Relaxed structures: In0.5625Al0.4375As/In0.5Al0.3125Ga0.1875As on InP(001)

Each layer is strained to the substrate's lattice, and an alloy is one quasirandom cell.

A superlattice of the two layers (Al20As48Ga5In23), relaxed in r2SCAN:
96
Lattice="8.3226 0 0 0 8.3226 0 0 0 35.2674" pbc="T T T"
Al 4.165 4.191 0.745
In 8.314 4.191 0.706
In 4.168 8.29 0.761
In 8.313 8.285 0.756
As 6.152 4.163 2.226
As 2.167 4.277 2.175
As 2.077 8.221 2.335
As 6.242 0.005 2.384
In 2.09 2.138 3.712
Al 6.228 2.134 3.678
Al 2.091 6.193 3.7
Al 6.228 6.195 3.665
As 8.31 6.127 5.037
As 4.171 6.138 5.056
As 4.281 2.182 5.171
As 8.201 2.189 5.151
Al 4.196 4.196 6.579
Al 8.284 4.195 6.576
In 4.2 8.287 6.58
In 8.276 8.285 6.581
As 2.081 4.169 7.886
As 6.239 4.28 8.007
As 2.085 0.006 8.095
As 6.228 8.221 8.219
In 6.225 2.146 9.584
In 2.101 2.15 9.583
In 2.098 6.186 9.584
Al 6.226 6.189 9.584
As 8.212 6.212 11.017
As 0 2.098 11.133
As 4.276 6.123 11.093
As 4.165 2.193 11.209
Al 4.199 4.195 12.632
In 4.202 8.286 12.62
In 8.275 8.28 12.632
In 8.278 4.193 12.678
As 2.196 4.277 14.058
As 6.115 4.164 14.2
As 2.081 8.214 14.153
As 6.234 0.001 14.294
In 2.117 2.113 15.564
Al 6.202 2.109 15.612
Al 2.115 6.214 15.562
Al 6.204 6.216 15.606
As 0.017 6.131 16.892
As 8.232 2.187 17.003
As 4.14 6.243 17.012
As 4.25 2.075 17.124
Al 0.003 4.195 18.416
Al 4.159 4.191 18.425
In 0.008 8.287 18.424
Al 4.158 8.286 18.441
As 2.082 4.153 19.809
As 6.242 4.262 19.767
As 2.188 0.003 19.922
As 6.138 8.22 19.88
Ga 2.11 6.206 21.243
Al 2.111 2.111 21.263
In 6.206 2.114 21.299
Ga 6.208 6.205 21.275
As 0.007 6.236 22.575
As 0.118 2.076 22.684
As 4.149 6.133 22.685
As 4.034 2.187 22.796
In 0.042 4.194 24.219
Al 4.124 4.194 24.217
In 0.047 8.28 24.22
In 4.123 8.285 24.22
As 6.136 4.165 25.624
As 6.247 0.004 25.743
As 2.194 4.269 25.748
As 2.085 8.216 25.867
In 2.116 2.116 27.277
In 6.204 2.123 27.273
Ga 2.119 6.205 27.277
In 6.21 6.208 27.269
As 0.109 6.13 28.699
As 0.001 2.191 28.814
As 4.056 6.236 28.81
As 4.159 2.08 28.927
Al 0.043 4.197 30.216
Al 4.126 4.191 30.222
In 0.046 8.287 30.218
Al 4.123 8.286 30.222
As 6.244 4.27 31.516
As 6.137 8.216 31.616
As 2.087 4.157 31.655
As 2.197 0.003 31.756
In 6.206 2.11 33.039
Ga 6.207 6.212 33.031
Al 2.119 2.107 33.094
Ga 2.116 6.214 33.079
As 8.302 6.251 34.362
As 0.088 2.064 34.465
As 4.185 6.138 34.489
As 4.074 2.183 34.593
